Relaxed structures: R-3 ZnPdF6(01-12) on P21/m HfSe3(001)

3 cells of ZnPdF6(01-12) on 4 of HfSe3(001), with [01-1-1] along [100]; the film is strained by +2.1% and +0.6% in the plane and +0.1% along its normal. The learned potential PET-MAD placed the film on the substrate, for up to three pairs of terminations. DFT then relaxed up to 6 Å on each side of the interface, with the rest of the substrate held and the rest of the film rigid, and the same atoms of each slab alone.

The interface (108 F, 24 Hf, 18 Pd, 72 Se and 18 Zn atoms), relaxed in r2SCAN+rVV10:
240
Lattice="0 5.3766 0 -14.8921 0 0 0 0 64" pbc="T T F"
Se -13.96 5.163 7.633
Se -10.237 5.163 7.633
Se -6.514 5.163 7.633
Se -2.791 5.163 7.633
Se -13.968 2.143 7.654
Se -10.245 2.143 7.654
Se -6.521 2.143 7.654
Se -2.799 2.143 7.654
Hf -12.102 0.96 9.254
Hf -8.38 0.96 9.254
Hf -4.657 0.96 9.254
Hf -0.933 0.96 9.254
Se -12.1 3.65 10.244
Se -8.377 3.65 10.244
Se -4.654 3.65 10.244
Se -0.93 3.65 10.244
Se -13.963 0.956 11.224
Se -10.239 0.956 11.224
Se -6.516 0.956 11.224
Se -2.793 0.956 11.224
Hf -13.961 3.645 12.211
Hf -10.238 3.645 12.211
Hf -6.515 3.645 12.211
Hf -2.792 3.645 12.211
Se -12.1 2.452 13.809
Se -8.377 2.452 13.809
Se -4.654 2.452 13.809
Se -0.931 2.452 13.809
Se -12.1 4.816 13.841
Se -8.377 4.816 13.841
Se -4.654 4.816 13.841
Se -0.931 4.816 13.841
Se -13.961 1.014 17.051
Se -10.238 1.014 17.051
Se -6.515 1.014 17.051
Se -2.792 1.014 17.051
Se -13.961 3.378 17.084
Se -10.238 3.378 17.084
Se -6.515 3.378 17.084
Se -2.792 3.378 17.084
Hf -12.1 2.184 18.681
Hf -8.377 2.184 18.681
Hf -4.654 2.184 18.681
Hf -0.931 2.184 18.681
Se -12.1 4.875 19.66
Se -8.377 4.875 19.66
Se -4.654 4.875 19.66
Se -0.931 4.875 19.66
Se -13.961 2.185 20.648
Se -10.238 2.185 20.648
Se -6.515 2.185 20.648
Se -2.792 2.185 20.648
Hf -13.961 4.876 21.626
Hf -10.238 4.876 21.626
Hf -6.515 4.876 21.626
Hf -2.792 4.876 21.626
Se -12.1 3.683 23.224
Se -8.377 3.683 23.224
Se -4.654 3.683 23.224
Se -0.931 3.683 23.224
Se -12.1 0.67 23.256
Se -8.377 0.67 23.256
Se -4.654 0.67 23.256
Se -0.931 0.67 23.256
Se -13.961 2.244 26.467
Se -10.238 2.244 26.467
Se -6.515 2.244 26.467
Se -2.792 2.244 26.467
Se -13.961 4.609 26.499
Se -10.238 4.609 26.499
Se -6.515 4.609 26.499
Se -2.792 4.609 26.499
Hf -12.1 3.415 28.096
Hf -8.377 3.415 28.096
Hf -4.654 3.415 28.096
Hf -0.931 3.415 28.096
Se -12.095 0.73 29.097
Se -8.393 0.724 29.084
Se -4.657 0.717 29.053
Se -0.912 0.722 29.066
Se -13.96 3.425 30.074
Se -10.241 3.431 30.081
Se -6.52 3.43 30.06
Se -2.786 3.423 30.051
Hf -2.782 0.716 31.034
Hf -13.965 0.738 31.088
Hf -10.242 0.748 31.104
Hf -6.511 0.73 31.051
Se -4.633 2.044 32.403
Se -8.327 2.017 32.532
Se -0.98 1.983 32.537
Se -12.113 1.955 32.652
Se -12.105 4.971 32.754
Se -0.928 5.01 32.773
Se -8.381 5.051 32.829
Se -4.65 5.099 32.822
F -9.749 3 34.722
F -4.635 2.926 34.84
F -14.483 3.046 34.848
F -11.282 1.174 35.943
F -6.257 1.167 36.009
F -1.291 1.206 35.961
F -11.915 3.857 36.023
F -6.876 3.851 36.001
F -1.908 3.891 35.978
Pd -10.344 2.803 36.494
Pd -5.33 2.799 36.579
Pd -0.359 2.833 36.55
Zn -7.748 0.081 36.73
Zn -2.756 0.111 36.748
Zn -12.722 0.109 36.764
F -8.757 1.747 36.899
F -9.423 4.456 36.969
F -4.418 4.459 37.044
F -13.704 1.773 37.065
F -3.767 1.753 37.071
F -14.383 4.492 37.085
F -10.969 2.568 38.34
F -1.091 2.587 38.347
F -6.054 2.6 38.395
F -11.891 5.277 38.511
F -6.948 5.285 38.498
F -1.961 5.278 38.51
F -9.283 0.671 39.642
F -14.25 0.67 39.655
F -4.323 0.666 39.657
F -13.55 3.417 39.677
F -8.589 3.422 39.668
F -3.618 3.417 39.679
Zn -10.235 2.37 40.181
Zn -5.27 2.369 40.196
Zn -0.313 2.371 40.181
Pd -12.703 5.055 40.233
Pd -7.74 5.056 40.23
Pd -2.775 5.055 40.232
F -11.877 1.33 40.75
F -6.913 1.33 40.75
F -1.949 1.33 40.75
F -11.144 4.079 40.768
F -6.18 4.079 40.768
F -1.216 4.079 40.768
F -13.463 4.82 41.972
F -8.498 4.82 41.972
F -3.534 4.82 41.972
F -14.444 2.14 42.051
F -9.48 2.14 42.051
F -4.516 2.14 42.051
F -11.064 0.252 43.266
F -6.1 0.252 43.266
F -1.136 0.252 43.266
F -11.796 2.88 43.251
F -6.832 2.88 43.251
F -1.868 2.88 43.251
Pd -10.231 1.903 43.805
Pd -5.267 1.903 43.805
Pd -0.303 1.903 43.805
Zn -12.711 4.592 43.806
Zn -7.747 4.592 43.806
Zn -2.783 4.592 43.806
F -14.359 3.555 44.337
F -9.395 3.555 44.337
F -4.431 3.555 44.337
F -13.627 0.927 44.355
F -8.662 0.927 44.355
F -3.698 0.927 44.355
F -10.98 1.669 45.559
F -6.016 1.669 45.559
F -1.052 1.669 45.559
F -11.962 4.365 45.638
F -6.998 4.365 45.638
F -2.034 4.365 45.638
F -14.278 5.105 46.838
F -9.314 5.105 46.838
F -4.35 5.105 46.838
F -13.546 2.477 46.853
F -8.582 2.477 46.853
F -3.618 2.477 46.853
Zn -10.229 1.441 47.393
Zn -5.265 1.441 47.393
Zn -0.301 1.441 47.393
Pd -12.713 4.128 47.392
Pd -7.749 4.128 47.392
Pd -2.785 4.128 47.392
F -11.877 0.404 47.924
F -6.913 0.404 47.924
F -1.949 0.404 47.924
F -11.144 3.153 47.942
F -6.18 3.153 47.942
F -1.216 3.153 47.942
F -13.463 3.894 49.146
F -8.498 3.894 49.146
F -3.534 3.894 49.146
F -14.444 1.214 49.225
F -9.48 1.214 49.225
F -4.516 1.214 49.225
F -11.796 1.954 50.425
F -6.832 1.954 50.425
F -1.868 1.954 50.425
F -11.064 4.702 50.44
F -6.1 4.702 50.44
F -1.136 4.702 50.44
Pd -10.236 0.977 50.969
Pd -5.272 0.977 50.969
Pd -0.308 0.977 50.969
Zn -12.7 3.663 51.012
Zn -7.736 3.663 51.012
Zn -2.772 3.663 51.012
F -14.353 2.618 51.527
F -9.389 2.618 51.527
F -4.425 2.618 51.527
F -13.652 5.359 51.551
F -8.688 5.359 51.551
F -3.724 5.359 51.551
F -11.043 0.747 52.698
F -6.079 0.747 52.698
F -1.115 0.747 52.698
F -11.969 3.45 52.855
F -7.005 3.45 52.855
F -2.041 3.45 52.855
F -13.587 1.589 54.167
F -8.623 1.589 54.167
F -3.659 1.589 54.167
F -14.239 4.289 54.181
F -9.275 4.289 54.181
F -4.311 4.289 54.181
Zn -10.288 0.57 54.489
Zn -5.324 0.57 54.489
Zn -0.36 0.57 54.489
Pd -12.698 3.232 54.677
Pd -7.734 3.232 54.677
Pd -2.77 3.232 54.677
F -11.153 2.184 55.196
F -6.189 2.184 55.196
F -1.225 2.184 55.196
F -11.778 4.856 55.205
F -6.814 4.856 55.205
F -1.85 4.856 55.205
F -13.398 3.046 56.388
F -8.433 3.046 56.388
F -3.469 3.046 56.388

The strained slab of R-3 ZnPdF6(01-12) alone (108 F, 18 Pd and 18 Zn atoms), relaxed in r2SCAN+rVV10:
144
Lattice="0 5.3766 0 -14.8921 0 0 0 0 35.84" pbc="T T F"
F -14.525 2.999 7.13
F -9.561 2.999 7.13
F -4.597 2.999 7.13
F -11.147 1.18 8.328
F -6.183 1.18 8.328
F -1.219 1.18 8.328
F -11.785 3.843 8.35
F -6.821 3.843 8.351
F -1.857 3.843 8.35
Pd -10.235 2.804 8.852
Pd -5.271 2.804 8.852
Pd -0.307 2.804 8.852
Zn -12.642 0.096 9.044
Zn -7.678 0.096 9.044
Zn -2.714 0.096 9.044
F -13.647 1.76 9.332
F -8.683 1.76 9.333
F -3.719 1.76 9.333
F -14.306 4.445 9.349
F -9.342 4.445 9.35
F -4.378 4.445 9.35
F -10.939 2.581 10.676
F -5.975 2.581 10.677
F -1.011 2.581 10.676
F -11.877 5.281 10.829
F -6.913 5.281 10.829
F -1.949 5.281 10.829
F -14.225 0.666 11.979
F -9.261 0.666 11.979
F -4.296 0.666 11.979
F -13.519 3.417 12.004
F -8.555 3.417 12.004
F -3.591 3.417 12.004
Zn -10.211 2.37 12.509
Zn -5.247 2.37 12.509
Zn -0.282 2.37 12.509
Pd -12.677 5.056 12.556
Pd -7.713 5.056 12.556
Pd -2.749 5.056 12.556
F -11.851 1.331 13.075
F -6.886 1.331 13.075
F -1.923 1.331 13.075
F -11.118 4.079 13.092
F -6.154 4.079 13.092
F -1.19 4.079 13.092
F -13.436 4.821 14.297
F -8.472 4.821 14.297
F -3.508 4.821 14.297
F -14.417 2.14 14.376
F -9.453 2.14 14.376
F -4.489 2.14 14.376
F -11.037 0.252 15.591
F -6.073 0.252 15.591
F -1.109 0.252 15.591
F -11.769 2.88 15.576
F -6.805 2.88 15.576
F -1.841 2.88 15.576
Pd -10.204 1.903 16.13
Pd -5.24 1.903 16.13
Pd -0.276 1.903 16.13
Zn -12.685 4.592 16.131
Zn -7.721 4.592 16.131
Zn -2.757 4.592 16.131
F -13.6 0.928 16.68
F -8.636 0.928 16.68
F -3.672 0.928 16.68
F -14.333 3.556 16.662
F -9.369 3.556 16.662
F -4.404 3.556 16.662
F -10.954 1.669 17.884
F -5.99 1.669 17.884
F -1.026 1.669 17.884
F -11.935 4.365 17.963
F -6.971 4.365 17.963
F -2.007 4.365 17.963
F -13.519 2.477 19.178
F -8.555 2.477 19.178
F -3.591 2.477 19.178
F -14.251 5.106 19.163
F -9.287 5.106 19.163
F -4.323 5.106 19.163
Zn -10.203 1.441 19.718
Zn -5.239 1.441 19.718
Zn -0.275 1.441 19.718
Pd -12.686 4.128 19.717
Pd -7.722 4.128 19.717
Pd -2.758 4.128 19.717
F -11.851 0.404 20.249
F -6.886 0.404 20.249
F -1.923 0.404 20.249
F -11.118 3.153 20.267
F -6.154 3.153 20.267
F -1.19 3.153 20.267
F -13.436 3.895 21.471
F -8.472 3.895 21.471
F -3.508 3.895 21.471
F -14.417 1.214 21.55
F -9.453 1.214 21.55
F -4.489 1.214 21.55
F -11.769 1.954 22.75
F -6.805 1.954 22.75
F -1.841 1.954 22.75
F -11.037 4.703 22.765
F -6.073 4.703 22.765
F -1.109 4.703 22.765
Pd -10.209 0.977 23.294
Pd -5.245 0.977 23.294
Pd -0.281 0.977 23.294
Zn -12.673 3.663 23.337
Zn -7.709 3.663 23.337
Zn -2.745 3.663 23.337
F -14.326 2.618 23.852
F -9.363 2.618 23.852
F -4.399 2.618 23.852
F -13.625 5.359 23.876
F -8.661 5.359 23.876
F -3.697 5.359 23.876
F -11.016 0.747 25.023
F -6.052 0.747 25.023
F -1.088 0.747 25.023
F -11.942 3.45 25.18
F -6.978 3.45 25.18
F -2.014 3.45 25.18
F -13.56 1.59 26.492
F -8.596 1.59 26.492
F -3.632 1.59 26.492
F -14.212 4.289 26.506
F -9.248 4.289 26.506
F -4.284 4.289 26.506
Zn -10.261 0.571 26.814
Zn -5.297 0.571 26.814
Zn -0.333 0.571 26.814
Pd -12.671 3.233 27.002
Pd -7.707 3.233 27.002
Pd -2.743 3.233 27.002
F -11.126 2.185 27.521
F -6.162 2.185 27.521
F -1.198 2.185 27.521
F -11.751 4.856 27.53
F -6.787 4.856 27.53
F -1.823 4.856 27.53
F -13.371 3.047 28.713
F -8.407 3.047 28.713
F -3.443 3.047 28.713
